Relaxed structures: amorphous Ge32As5Se63

A learned potential made each cell by melting and quenching, and DFT then relaxed it at 0 K.

A cell of the glass, with its volume free (As4Ge32Se62), relaxed in r2SCAN+rVV10:
98
Lattice="14.3135 0 0 0 14.3135 0 0 0 14.3135" pbc="T T T"
Se 12.025 6.04 0.082
Se 13.297 2.302 0.262
Ge 4.81 11.389 0.306
Ge 7.845 13.498 0.328
Se 13.445 11.791 0.432
Se 2.244 0.883 0.653
Se 4.94 2.83 0.722
Se 8.868 11.452 0.897
Ge 6.256 4.754 1.112
Se 3.622 7.711 1.29
Se 7.995 8.168 1.316
As 1.09 12.02 1.792
Ge 0.813 2.207 1.948
Se 8.363 4.49 2.109
Ge 1.417 4.616 2.231
Se 7.873 0.547 2.271
Ge 7.534 10.22 2.441
Se 5.274 10.965 2.55
Ge 5.759 1.541 2.568
Ge 4.858 6.125 2.576
Se 14.296 6.429 2.8
Se 11.346 14.132 2.817
Ge 8.149 6.647 3.14
Se 1.06 9.901 3.097
Se 3.976 0.216 3.422
Se 11.812 3.698 3.43
Se 11.295 10.416 3.378
Se 3.313 4.62 3.62
Se 0.405 1.055 3.952
Ge 12.393 1.514 4.123
Se 10.188 6.899 4.228
Se 6.143 6.831 4.422
Ge 13.463 10.161 4.456
Se 6.349 2.635 4.615
Ge 11.344 12.52 4.552
Se 7.79 10.181 4.737
Ge 0.375 6.672 5.139
Ge 4.606 1.259 5.468
Ge 9.875 9.055 5.471
Se 2.595 7.377 5.584
Se 13.359 12.19 5.74
Ge 12.138 4.034 5.796
Se 13.16 8.304 5.94
Se 9.599 13.32 5.905
Se 11.985 1.723 6.444
Se 0.064 4.687 6.361
Se 3.039 2.69 6.534
Se 8.728 4.184 6.47
As 10.609 5.481 7.136
Se 4.79 13.921 7.164
Se 8.164 7.803 7.478
Ge 2.392 8.412 7.703
Se 1.26 10.508 7.786
Se 5.271 5.419 7.906
Ge 3.033 0.933 8.094
Ge 9.717 12.352 8.093
Se 0.933 14.149 8.24
Se 4.513 9.155 8.272
Ge 7.301 4.343 8.387
Se 11.01 10.375 8.381
Se 7.553 11.51 8.576
Ge 8.837 9.513 8.876
Se 11.276 3.951 8.969
Se 6.856 2.114 9.15
Se 1.281 6.881 9.201
Ge 6.085 7.397 9.159
Se 10.452 14.025 9.598
Se 12.25 7.726 9.99
Ge 1.648 10.568 10.123
Se 3.25 1.56 10.401
Se 8.122 5.339 10.38
Ge 1.7 14.04 10.484
Ge 12.023 5.434 10.601
Se 3.22 12.207 10.749
As 8.655 2.158 10.807
Se 13.702 11.021 10.79
As 8.517 14.013 11.044
Ge 1.901 8.275 11.055
Se 8.524 8.985 11.198
Ge 6.077 4.152 11.436
Se 13.912 4.244 11.389
Se 3.745 6.879 11.594
Ge 10.671 8.196 11.698
Se 0.015 14.157 12.065
Se 10.45 5.771 12.57
Se 7.408 2.567 12.794
Ge 1.072 1.853 12.95
Se 5.623 9.857 12.976
Ge 13.639 10.134 12.979
Se 0.676 8.193 13.109
Se 9.657 14.1 13.182
Se 6.584 6.019 13.404
Se 11.372 9.559 13.464
Ge 4.818 7.699 13.552
Ge 13.739 4.535 13.723
Se 5.665 13.431 13.679
Se 1.666 5.111 14.228
Se 2.459 11.409 14.211

A cell of the glass, with its volume free (As6Ge32Se64), relaxed in r2SCAN+rVV10:
102
Lattice="14.6963 0 0 0 14.6963 0 0 0 14.6963" pbc="T T T"
Se 0.308 13.128 0.07
Se 3.324 3.019 0.516
Se 14.674 4.004 0.517
Ge 4.018 0.744 0.592
Se 6.402 0.505 0.663
Se 13.529 9.527 0.797
Se 3.898 11.671 0.846
Se 1.997 8.502 0.892
Se 12.66 5.075 1.032
Ge 9.975 12.328 1.148
Ge 5.317 3.996 1.285
Se 6.052 9.119 1.644
Ge 1.975 12.745 1.725
Se 9.748 2.964 2.03
Ge 3.738 9.649 2.101
Se 4.262 5.871 2.247
Se 2.701 0.163 2.466
Se 8.054 12.24 2.537
Ge 11.88 3.682 2.787
Se 11.674 12.118 2.819
Se 8.247 6.258 3.025
Ge 6.058 7.217 3.011
Se 6.162 2.764 3.146
Se 13.228 1.813 3.39
Ge 8.184 3.916 3.538
Se 1.081 11.671 3.6
Se 0.713 6.142 3.822
Se 12.308 8.694 4.108
Ge 9.742 12.301 4.196
Ge 3.164 10.646 4.325
Se 5.128 11.834 4.67
Ge 13.415 6.795 4.911
Se 11.871 4.792 5.008
Se 5.191 7.945 5.087
Se 9.459 14.457 5.148
Ge 13.25 2.754 5.567
Se 8.948 3.126 5.647
As 4.732 5.631 5.586
Se 9.281 10.578 5.784
Se 13.214 12.959 5.835
Ge 1.091 5.384 6.078
Ge 11.152 9.212 6.185
Se 5.201 1.924 6.273
Se 0.751 3.071 6.413
Se 2.437 9.812 6.415
Ge 11.333 14.266 6.578
Se 9.976 7.253 6.848
Ge 1.132 12.086 6.834
Ge 6.991 3.319 6.977
Se 6.591 5.643 7.089
Ge 4.525 11.622 7.149
Se 2.995 13.576 7.149
Se 3.024 6.025 7.238
Se 14.093 6.678 7.165
Se 12.132 1.701 7.349
Se 12.64 9.692 7.947
Se 6.679 13.469 7.905
Ge 12.906 12.072 8.065
Ge 5.666 0.888 8.376
Se 10.663 4.515 8.724
Se 10.942 13.234 8.711
As 11.078 6.897 8.954
Se 7.382 2.412 9.138
Se 0.213 12.177 9.219
As 4.442 4.045 9.747
Se 3.834 0.696 9.832
Se 4.906 7.661 10.1
Se 9.152 7.725 10.141
Ge 6.356 12.593 10.113
Se 7.565 10.611 10.29
Se 2.252 5.035 10.356
As 6.207 5.681 10.431
Se 0.819 1.552 10.722
Ge 11.276 3.965 10.946
Se 4.255 11.913 10.86
Se 11.577 1.64 11.192
As 4.532 2.326 11.503
Ge 3.103 6.953 11.53
Se 7.298 14.401 11.5
Se 13.411 4.763 11.64
Ge 13.726 2.411 11.949
Se 1.204 8.31 11.886
Ge 5.722 10.11 11.956
Ge 2.159 3.062 12.185
Se 13.055 11.079 12.25
Ge 9.54 6.904 12.313
Se 9.571 4.529 12.507
Ge 9.034 12.35 12.644
Ge 6.161 5.892 12.91
Se 11.697 7.396 13.165
Se 3.632 14.188 13.274
Ge 5.993 13.88 13.444
Se 7.649 7.716 13.499
As 2.265 9.777 13.536
Se 3.995 6.485 13.665
Ge 11.907 9.678 13.786
Se 6.843 11.717 13.884
Ge 0.049 10.907 13.962
Se 14.033 1.954 14.325
Se 6.931 4.071 14.263
Se 9.998 14.057 14.314
Se 9.736 10.272 14.537

A cell of the glass, with its volume free (As4Ge32Se62), relaxed in r2SCAN+rVV10:
98
Lattice="14.2018 0 0 0 14.2018 0 0 0 14.2018" pbc="T T T"
Se 10.345 5.484 0.131
Se 5.623 0.508 0.211
Se 12.808 3.076 0.278
Ge 2.011 5.065 0.338
Ge 9.925 0.373 0.558
Ge 8.449 4.125 0.63
Se 4.207 5.895 0.683
Se 12.113 13.654 0.737
As 3.61 8.268 0.808
Ge 0.199 8.386 0.815
Ge 3.785 2.169 0.856
Se 8.585 12.606 0.856
Se 1.715 0.683 1.156
Ge 11.018 10.322 1.162
Se 3.117 11.809 1.39
Se 8.876 9.096 1.558
Se 8.989 2.145 1.894
Ge 9.452 6.855 1.881
Se 12.382 8.241 2.022
Se 7.473 5.516 2.319
Se 5.46 8.738 2.266
Se 1.133 4.32 2.42
Se 1.854 8.289 2.494
Ge 4.702 10.9 2.87
Se 0.115 11.792 2.969
Ge 12.342 13.025 3.001
Se 4.57 2.283 3.234
Se 6.47 12.384 3.488
Se 10.785 11.313 3.617
Se 12.316 1.009 3.948
Ge 3.027 3.909 3.864
Ge 10.316 6.414 4.144
Ge 13.002 9.989 4.114
Se 11.396 4.336 4.222
Se 4.209 5.974 4.24
Se 3.628 10.728 5.025
Se 8.259 7.062 5.324
Se 9.091 1.582 5.434
Ge 5.324 12.265 5.532
Se 1.742 3.178 5.766
Se 11.743 7.559 5.766
Se 0.734 13.745 5.937
Ge 11.264 0.78 6.062
Se 4.497 0.305 6.26
Ge 12.516 5.02 6.346
Ge 3.643 6.422 6.464
Se 1.83 7.95 6.677
Se 6.507 3.629 6.884
Se 11.199 12.845 6.867
Ge 9.687 7.91 7.036
Se 13.881 10.535 7.039
Se 6.819 11.917 7.326
Ge 7.82 1.703 7.396
Ge 2.906 4.354 7.467
Se 5.647 7.19 7.455
Ge 2.425 13.789 7.467
Se 12.658 2.095 7.554
Se 10.234 4.703 7.648
Ge 13.51 12.897 7.923
Se 10.075 10.045 8
Ge 6.214 14.116 7.99
Se 4.75 3.13 8.444
Ge 12.404 9.658 8.619
Se 2.998 11.815 8.656
Ge 1.052 7.256 8.806
Ge 10.956 2.913 9.01
Se 12.868 7.306 8.958
Ge 9.335 6.516 9.092
Se 1.401 4.908 9.226
Se 2.178 1.041 9.326
Se 9.097 1.499 9.394
As 4.864 8.062 9.574
Se 7.098 9.069 9.607
Se 7.635 5.086 9.828
Se 5.786 0.007 10.33
Ge 3.511 13.497 10.284
Se 1.738 8.733 10.543
Se 12.766 10.856 10.648
Se 11.803 3.938 10.941
Se 10.383 7.476 11.009
Se 4.463 6.294 11.172
Ge 8.413 8.716 11.558
As 13.783 8.923 11.688
Se 13.815 0.692 11.924
Ge 6.673 5.761 11.901
Se 9.423 10.802 11.987
Se 2.585 13.116 12.388
Se 9.874 1.062 12.497
Ge 12.016 2.121 12.473
Se 1.945 3.567 12.669
As 7.811 12.453 12.76
Se 6.823 3.693 13.122
Se 5.896 11.06 13.089
Se 7.277 7.597 13.285
Se 0.355 6.496 13.59
Se 0.318 10.27 13.552
Ge 0.584 1.918 13.752
Ge 4.454 12.799 13.878

A cell of the glass, with its volume free (As6Ge32Se64), relaxed in r2SCAN+rVV10:
102
Lattice="14.4563 0 0 0 14.4563 0 0 0 14.4563" pbc="T T T"
Se 9.595 5.182 0.34
Ge 3.945 10.303 0.521
Se 9.263 1.104 0.708
Ge 9.904 10.415 0.725
As 11.805 4.352 0.828
Se 2.682 5.298 1.021
Ge 6.928 3.716 1.15
Se 1.812 10.32 1.544
Ge 4.318 6.908 1.689
Se 3.534 13.925 1.654
Se 8.455 8.621 1.846
Se 5.867 10.838 1.797
Se 6.474 5.992 2.003
Se 13.813 6.69 2.281
As 11.937 7.865 2.253
Se 12.731 10.274 2.337
Se 1.228 2.254 2.447
Se 5.09 2.39 2.59
Se 8.846 2.416 2.66
Ge 3.052 3.718 2.684
Ge 11.039 3.383 2.944
Ge 4.887 12.57 3.024
Se 9.621 12.201 3.148
Ge 2.207 0.314 3.45
Se 12.297 1.455 3.5
Se 0.226 13.454 3.522
Ge 2.574 9.833 3.703
Se 3.968 7.91 3.837
Se 6.618 13.904 4.012
Ge 11.318 10.827 4.122
Ge 8.399 8.702 4.191
Se 3.608 11.694 4.794
Se 3.375 4.566 4.89
Ge 8.017 12.157 4.883
Ge 4.702 2.598 5.004
Se 10.895 4.505 5.006
Se 7.429 6.672 5.089
Se 0.642 9.581 5.061
Se 10.518 8.879 5.217
Se 6.867 10.162 5.291
Ge 0.144 11.89 5.313
Se 3.338 0.702 5.566
Ge 12.244 2.593 5.596
As 9.466 0.45 5.811
Se 0.066 3.138 5.88
Se 12.327 11.977 5.939
Se 6.603 3.21 6.248
Se 9.131 12.772 6.876
Se 1.103 12.944 7.187
Ge 7.564 1.203 7.268
Se 11.158 1.304 7.283
Se 3.651 9.809 7.378
Ge 7.549 6.874 7.473
Se 0.875 6.424 7.794
Se 12.02 7.741 7.935
Ge 0.118 4.163 8.023
Se 5.757 14.262 8.028
Se 5.177 6.462 8.053
Se 8.918 5.138 8.359
Ge 1.935 11.059 8.365
Se 8.497 8.685 8.692
Se 12.414 4.058 9.008
Se 1.662 2.707 9.059
Ge 10.144 7.024 9.214
Ge 3.538 8.154 9.24
Se 8.66 1.466 9.398
As 13.831 7.326 9.46
Se 5.252 3.025 9.572
Ge 0.207 9.72 9.643
Se 2.884 12.467 10.031
Ge 7.107 14.243 10.009
As 12.847 11.47 10.139
Se 7.67 11.964 10.074
Ge 5.23 5.318 10.218
Se 13.648 0.634 10.542
Se 10.957 10.082 10.721
Se 5.189 9.252 10.799
Ge 12.9 2.821 11.015
Ge 1.952 3.651 11.226
Se 3.062 5.767 11.217
Se 11.105 6.266 11.261
Ge 3.405 10.639 11.417
Se 1.465 9.208 11.619
As 7.296 5.18 11.657
Ge 9.392 11.617 11.698
Ge 5.09 2.286 11.812
Se 10.747 2.737 12.012
Se 6.187 0.228 12.165
Se 10.166 13.82 12.212
Se 14.36 4.19 12.319
Se 13.708 11.876 12.36
Ge 12.57 13.939 12.35
Se 2.871 1.874 12.513
Se 7.597 7.396 12.585
Se 5.625 4.213 13.181
Ge 9.887 6.967 13.178
Se 3.795 11.951 13.314
Se 8.146 10.549 13.362
Se 4.384 8.15 14.111
Se 11.412 8.521 14.098
Ge 11.275 2.152 14.268
Se 13.08 0.599 14.384

A cell of the glass, with its volume free (As4Ge32Se62), relaxed in r2SCAN+rVV10:
98
Lattice="14.2418 0 0 0 14.2418 0 0 0 14.2418" pbc="T T T"
As 13.448 4.802 0.62
Se 13.222 10.885 0.59
Se 1.028 0.096 0.722
Se 8.091 10.859 0.672
Ge 1.072 11.969 0.702
Se 4.028 6.205 1.121
Se 4.898 0.393 1.433
Se 11.962 6.405 1.538
Ge 1.898 7.488 1.891
Se 9.358 2.798 2.117
Se 4.922 9.404 2.081
Se 10.348 13.447 2.081
Ge 7.215 9.268 2.224
Ge 2.8 13.928 2.276
Ge 12.046 11.833 2.47
Se 2.449 11.59 2.568
Se 8.223 7.191 2.689
Se 10.999 9.676 2.735
Se 13.15 2.216 2.845
Ge 10.935 1.331 3.052
Se 5.393 3.59 3.187
Se 1.121 5.652 3.383
Ge 5.024 1.279 3.625
Ge 13.18 6.517 3.604
Se 13.526 12.604 4.123
Se 2.811 0.811 4.379
Se 7.457 10.301 4.443
Se 14.08 8.651 4.527
Se 6.841 0.046 4.573
Ge 9.79 9.837 4.735
Se 4.195 6.97 4.849
Ge 12.613 2.964 5.032
Ge 7.43 7.599 5.014
Ge 4.973 4.764 5.189
Se 12.01 5.267 5.307
Se 10.653 1.648 5.405
Ge 13.025 10.664 5.434
Se 4.402 11.634 5.839
Se 9.805 7.831 6.03
Se 10.812 11.365 6.164
Se 7.105 5.055 6.318
Se 0.112 2.324 6.531
Ge 6.008 13.277 6.539
Se 3.38 3.625 6.564
Se 7.097 2.733 6.721
As 1.63 5.364 6.781
As 3.578 6.849 7.231
Se 2.447 8.941 7.203
Se 14.231 11.224 7.412
Se 13.128 7.52 7.492
Ge 4.405 10.187 7.674
Se 7.84 12.514 7.722
Se 4.824 0.321 8.156
Se 6.232 8.676 8.16
Ge 9.158 9.278 8.182
Ge 13.002 2.275 8.484
Se 12.004 0.111 8.641
Se 11.462 4.067 8.657
Ge 13.46 9.468 8.825
Ge 6.095 2.737 8.903
Ge 13.099 5.777 9.114
Se 1.145 5.116 9.197
Se 6.402 5.092 9.49
Se 9.146 7.149 9.582
Se 11.341 10.186 9.695
Se 1.62 13 9.693
Se 4.435 11.208 9.845
Ge 6.469 13.363 9.774
Se 3.83 2.852 10.136
Se 7.752 1.639 10.238
Ge 13.777 14.105 10.206
Se 0.177 2.134 10.401
As 5.871 9.331 10.515
Se 0.614 9.263 10.73
Ge 10.821 8.115 10.871
Se 7.812 10.603 11.12
Ge 5.09 4.515 11.329
Se 12.607 6.595 11.288
Ge 0.842 11.524 11.388
Se 3.635 6.315 11.683
Ge 2.797 1.241 11.863
Se 13.174 12.783 12.079
Se 4.919 14.208 12.326
Ge 6.688 1.529 12.396
Ge 12.337 3.891 12.627
Se 9.851 4.306 12.82
Se 10.496 8.699 13.137
Ge 8.217 9.318 13.132
Se 2.367 11.101 13.153
Se 6.131 3.668 13.287
Se 6.908 7.419 13.435
Se 8.392 0.488 13.599
Se 2.119 3.047 13.633
Ge 2.642 5.297 13.602
Se 12.086 1.569 13.732
Se 0.658 6.613 13.906
Ge 4.623 8.352 14.028
Ge 9.912 2.339 14.06

A cell of the glass, with its volume free (As6Ge32Se64), relaxed in r2SCAN+rVV10:
102
Lattice="14.5535 0 0 0 14.5535 0 0 0 14.5535" pbc="T T T"
Ge 13.42 2.431 0.561
Se 11.454 9.438 0.599
Se 7.678 9.47 0.566
Ge 4.277 11.884 0.637
Se 5.82 6.157 1.057
Ge 7.981 7.178 1.119
Se 4.382 2.875 1.327
Ge 0.285 7.674 1.27
Ge 6.626 1.902 1.373
Se 12.823 6.466 1.643
Se 9.646 0.093 1.768
Se 4.42 9.803 1.81
Ge 10.064 2.45 1.909
Se 2.146 6.368 1.946
Se 3.253 13.553 2.04
Se 8.073 3.674 2.117
Se 0.251 9.902 2.18
Ge 7.266 14.126 2.262
Se 9.595 6.675 2.758
Ge 13.357 2.265 3.027
Ge 2.432 10.152 3.071
Se 13.437 0.045 3.712
Se 11.368 3.363 3.709
Se 7.261 11.387 3.784
Ge 1.213 5.398 3.928
Se 0.811 3.077 4.015
Se 2.721 12.325 3.983
Se 4.57 1.949 4.416
Se 6.317 7.734 4.421
Se 7.936 0.389 4.744
Se 13.897 6.603 4.769
Ge 8.621 7.31 4.798
Se 2.633 8.631 4.912
Se 10.934 12.455 4.924
As 6.001 9.943 5.262
Ge 8.666 12.624 5.313
Ge 11.551 0.348 5.374
Se 3.089 5.532 5.39
As 0.317 8.693 5.592
Se 9.804 9.168 5.648
Ge 5.936 0.833 5.999
Ge 3.702 3.373 6.107
Se 8.976 5.465 6.219
Se 4.628 13.581 6.797
Ge 7.871 9.859 6.858
Se 5.566 4.307 7.254
Se 13.168 0.174 7.385
Se 2.126 2.147 7.426
Se 3.331 10.486 7.482
Se 8.131 12.091 7.581
Se 0.595 7.622 7.774
Se 9.398 0.739 7.912
As 6.666 2.316 7.889
Ge 9.116 6.742 8.213
Ge 3.561 0.472 8.357
Se 12.824 4.022 8.354
Se 7.432 8.364 8.644
Se 11.3 7.544 8.661
Ge 2.534 8.589 8.715
Ge 11.398 14.519 8.875
Se 4.18 7.002 9.168
Ge 3.479 11.665 9.547
Se 11.356 12.233 9.643
Se 2.132 13.622 9.635
Se 5.312 1.423 9.668
Ge 11.379 5.384 9.664
Ge 3.13 4.799 9.771
Se 9.037 4.963 9.802
Ge 8.673 1.382 10.19
Ge 14.063 4.125 10.383
Se 5.602 11.614 10.429
Se 0.209 1.892 10.66
Se 1.11 5.829 10.651
Se 2.009 10.02 10.732
Se 11.169 1.243 10.98
Se 8.253 13.516 11.216
As 12.843 12.812 11.383
Se 9.602 9.854 11.603
Se 12.331 4.979 11.789
Se 6.44 7.853 11.762
Se 13.415 10.534 11.986
Ge 5.835 13.689 12.009
Se 4.794 4.614 12.085
As 3.819 9.786 12.43
Se 3.241 1.083 12.599
Ge 9.691 0.179 12.891
Ge 1.015 1.937 12.909
Ge 8.331 8.499 13.053
Ge 11.323 10.543 13.108
Ge 5.175 6.632 13.37
Se 3.041 7.68 13.368
Se 6.875 1.828 13.482
Se 14.541 7.823 13.49
Se 11.461 12.939 13.488
Ge 4.679 2.693 13.561
Se 2.559 11.514 13.575
Se 9.203 6.395 13.781
As 12.204 7.385 14.033
Se 0.426 3.932 14.051
Se 14.327 0.394 14.216
Se 6.357 12.442 14.214
Se 11.205 3.018 14.422
